Relaxed crystal structures

K2Rh3Te6 (C2/m), relaxed in r2SCAN+rVV10:
{"group": "C2/m", "cell": {"a": 6.827, "b": 11.83, "c": 8.402, "beta": 105.68}, "sites": [["K", "4g", 0, 0.1669, 0], ["Rh", "2c", 0, 0, 0.5], ["Rh", "4h", 0, 0.3327, 0.5], ["Te", "4i", 0.2782, 0, 0.3277], ["Te", "8j", 0.2244, 0.1657, 0.6708]]}

KRh6Ga4Te2 (P4/mmm), relaxed in r2SCAN+rVV10:
{"group": "P4/mmm", "cell": {"a": 4.168, "c": 13.442}, "sites": [["K", "1a", 0, 0, 0], ["Te", "2h", 0.5, 0.5, 0.1514], ["Rh", "4i", 0, 0.5, 0.2765], ["Ga", "2g", 0, 0, 0.3817], ["Ga", "2h", 0.5, 0.5, 0.3885], ["Rh", "2e", 0, 0.5, 0.5]]}

KRh4Ga5 (P4/nmm), relaxed in r2SCAN+rVV10:
{"group": "P4/nmm", "origin": 2, "cell": {"a": 4.113, "c": 22.655}, "sites": [["K", "2c", 0.25, 0.25, 0.0959], ["Ga", "4f", 0.75, 0.25, 0.2193], ["Rh", "2c", 0.25, 0.25, 0.2933], ["Rh", "2c", 0.25, 0.25, 0.7054], ["Ga", "4f", 0.75, 0.25, 0.3616], ["Rh", "2c", 0.25, 0.25, 0.4317], ["Rh", "2c", 0.25, 0.25, 0.5677], ["Ga", "2b", 0.75, 0.25, 0.5]]}

KRh4In5 (P4/nmm), relaxed in r2SCAN+rVV10:
{"group": "P4/nmm", "origin": 2, "cell": {"a": 4.357, "c": 23.825}, "sites": [["K", "2c", 0.25, 0.25, 0.0877], ["In", "4f", 0.75, 0.25, 0.2121], ["Rh", "2c", 0.25, 0.25, 0.2864], ["Rh", "2c", 0.25, 0.25, 0.713], ["In", "4f", 0.75, 0.25, 0.3576], ["Rh", "2c", 0.25, 0.25, 0.4292], ["Rh", "2c", 0.25, 0.25, 0.5707], ["In", "2b", 0.75, 0.25, 0.5]]}

KRh14Te2 (P4/mmm), relaxed in r2SCAN+rVV10:
{"group": "P4/mmm", "cell": {"a": 3.838, "c": 19.228}, "sites": [["K", "1a", 0, 0, 0], ["Te", "2h", 0.5, 0.5, 0.1171], ["Rh", "4i", 0, 0.5, 0.2078], ["Rh", "2g", 0, 0, 0.3066], ["Rh", "2h", 0.5, 0.5, 0.3049], ["Rh", "4i", 0, 0.5, 0.4024], ["Rh", "1b", 0, 0, 0.5], ["Rh", "1d", 0.5, 0.5, 0.5]]}

CsRh14Te2 (P4/mmm), relaxed in r2SCAN+rVV10:
{"group": "P4/mmm", "cell": {"a": 3.846, "c": 19.835}, "sites": [["Cs", "1a", 0, 0, 0], ["Te", "2h", 0.5, 0.5, 0.13], ["Rh", "4i", 0, 0.5, 0.2172], ["Rh", "2g", 0, 0, 0.3128], ["Rh", "2h", 0.5, 0.5, 0.3113], ["Rh", "4i", 0, 0.5, 0.4055], ["Rh", "1b", 0, 0, 0.5], ["Rh", "1d", 0.5, 0.5, 0.5]]}

CsRh28Te4 (P4/mmm), relaxed in r2SCAN+rVV10:
{"group": "P4/mmm", "cell": {"a": 5.408, "c": 20.155}, "sites": [["Cs", "1a", 0, 0, 0], ["Te", "4i", 0, 0.5, 0.1336], ["Rh", "8r", 0.2499, 0.2499, 0.2204], ["Rh", "2g", 0, 0, 0.3145], ["Rh", "2h", 0.5, 0.5, 0.3144], ["Rh", "4i", 0, 0.5, 0.3136], ["Rh", "8r", 0.25, 0.25, 0.4065], ["Rh", "1b", 0, 0, 0.5], ["Rh", "1d", 0.5, 0.5, 0.5], ["Rh", "2e", 0, 0.5, 0.5]]}

CsRh28Te4 (P4/mmm), relaxed in r2SCAN:
{"group": "P4/mmm", "cell": {"a": 5.429, "c": 20.438}, "sites": [["Cs", "1a", 0, 0, 0], ["Te", "4i", 0, 0.5, 0.1382], ["Rh", "8r", 0.2499, 0.2499, 0.2236], ["Rh", "2g", 0, 0, 0.3166], ["Rh", "2h", 0.5, 0.5, 0.3166], ["Rh", "4i", 0, 0.5, 0.3157], ["Rh", "8r", 0.25, 0.25, 0.4076], ["Rh", "1b", 0, 0, 0.5], ["Rh", "1d", 0.5, 0.5, 0.5], ["Rh", "2e", 0, 0.5, 0.5]]}

CsRh40Te8 (P4/mmm), relaxed in r2SCAN+rVV10:
{"group": "P4/mmm", "cell": {"a": 7.66, "c": 16.101}, "sites": [["Cs", "1a", 0, 0, 0], ["Te", "8r", 0.2531, 0.2531, 0.1583], ["Rh", "8s", 0.2499, 0, 0.2659], ["Rh", "8t", 0.2499, 0.5, 0.2674], ["Rh", "2g", 0, 0, 0.383], ["Rh", "2h", 0.5, 0.5, 0.3838], ["Rh", "4i", 0, 0.5, 0.3834], ["Rh", "8r", 0.2496, 0.2496, 0.3845], ["Rh", "4m", 0.2498, 0, 0.5], ["Rh", "4o", 0.2499, 0.5, 0.5]]}

CsRh48Te8 (P2/m), relaxed in r2SCAN+rVV10:
{"group": "P2/m", "cell": {"a": 7.643, "b": 7.646, "c": 18.13, "beta": 96.05}, "sites": [["Cs", "1a", 0, 0, 0], ["Te", "4o", 0.2886, 0.253, 0.1421], ["Te", "4o", 0.7824, 0.253, 0.1421], ["Rh", "2m", 0.3095, 0, 0.239], ["Rh", "2m", 0.8099, 0, 0.239], ["Rh", "2n", 0.3099, 0.5, 0.2402], ["Rh", "2n", 0.8101, 0.5, 0.2402], ["Rh", "4o", 0.0595, 0.2497, 0.2382], ["Rh", "4o", 0.5599, 0.25, 0.2396], ["Rh", "2m", 0.086, 0, 0.3437], ["Rh", "2m", 0.586, 0, 0.344], ["Rh", "2n", 0.086, 0.5, 0.344], ["Rh", "2n", 0.5861, 0.5, 0.3444], ["Rh", "4o", 0.3355, 0.2497, 0.3437], ["Rh", "4o", 0.8364, 0.2497, 0.3437], ["Rh", "2m", 0.3618, 0, 0.4475], ["Rh", "2m", 0.862, 0, 0.4475], ["Rh", "2n", 0.3618, 0.5, 0.4474], ["Rh", "2n", 0.8619, 0.5, 0.4475], ["Rh", "4o", 0.1121, 0.25, 0.4481], ["Rh", "4o", 0.6119, 0.25, 0.4481]]}

CsRh48Te8 (P-42m), relaxed in r2SCAN+rVV10:
{"group": "P-42m", "cell": {"a": 5.408, "c": 33.968}, "sites": [["Cs", "1a", 0, 0, 0], ["Te", "4m", 0, 0.5, 0.0791], ["Rh", "4n", 0.2498, 0.2498, 0.1304], ["Rh", "4n", 0.2499, 0.2499, 0.8693], ["Rh", "2g", 0, 0, 0.1863], ["Rh", "2h", 0.5, 0.5, 0.1862], ["Rh", "4m", 0, 0.5, 0.1859], ["Rh", "4n", 0.25, 0.25, 0.2414], ["Rh", "4n", 0.25, 0.25, 0.759], ["Rh", "2g", 0, 0, 0.2967], ["Rh", "2h", 0.5, 0.5, 0.2967], ["Rh", "4m", 0, 0.5, 0.2965], ["Rh", "4n", 0.25, 0.25, 0.3516], ["Rh", "4n", 0.25, 0.25, 0.6481], ["Rh", "2g", 0, 0, 0.4071], ["Rh", "2h", 0.5, 0.5, 0.4071], ["Rh", "4m", 0, 0.5, 0.4073], ["Te", "4n", 0.25, 0.25, 0.4588]]}

CsRh48Te8 (P4mm), relaxed in r2SCAN+rVV10:
{"group": "P4mm", "cell": {"a": 5.415, "c": 33.697}, "sites": [["Cs", "1a", 0, 0, -0.0028], ["Te", "2c", 0.5, 0, 0.0765], ["Rh", "4d", 0.2499, 0.2499, 0.1283], ["Rh", "1a", 0, 0, 0.1844], ["Rh", "1b", 0.5, 0.5, 0.1843], ["Rh", "2c", 0.5, 0, 0.1841], ["Rh", "4d", 0.25, 0.25, 0.2395], ["Rh", "1a", 0, 0, 0.2953], ["Rh", "1b", 0.5, 0.5, 0.2953], ["Rh", "2c", 0.5, 0, 0.2952], ["Rh", "4d", 0.25, 0.25, 0.3511], ["Rh", "1a", 0, 0, 0.4066], ["Rh", "1b", 0.5, 0.5, 0.4066], ["Rh", "2c", 0.5, 0, 0.4066], ["Rh", "4d", 0.25, 0.25, 0.4621], ["Rh", "1a", 0, 0, 0.5179], ["Rh", "1b", 0.5, 0.5, 0.5179], ["Rh", "2c", 0.5, 0, 0.518], ["Rh", "4d", 0.25, 0.25, 0.5737], ["Rh", "1a", 0, 0, 0.6291], ["Rh", "1b", 0.5, 0.5, 0.6291], ["Rh", "2c", 0.5, 0, 0.6289], ["Rh", "4d", 0.25, 0.25, 0.6849], ["Te", "2c", 0.5, 0, 0.737], ["Te", "1a", 0, 0, 0.8175], ["Te", "1b", 0.5, 0.5, 0.8164], ["Rh", "4d", 0.251, 0.251, 0.8682], ["Te", "2c", 0.5, 0, 0.9193]]}
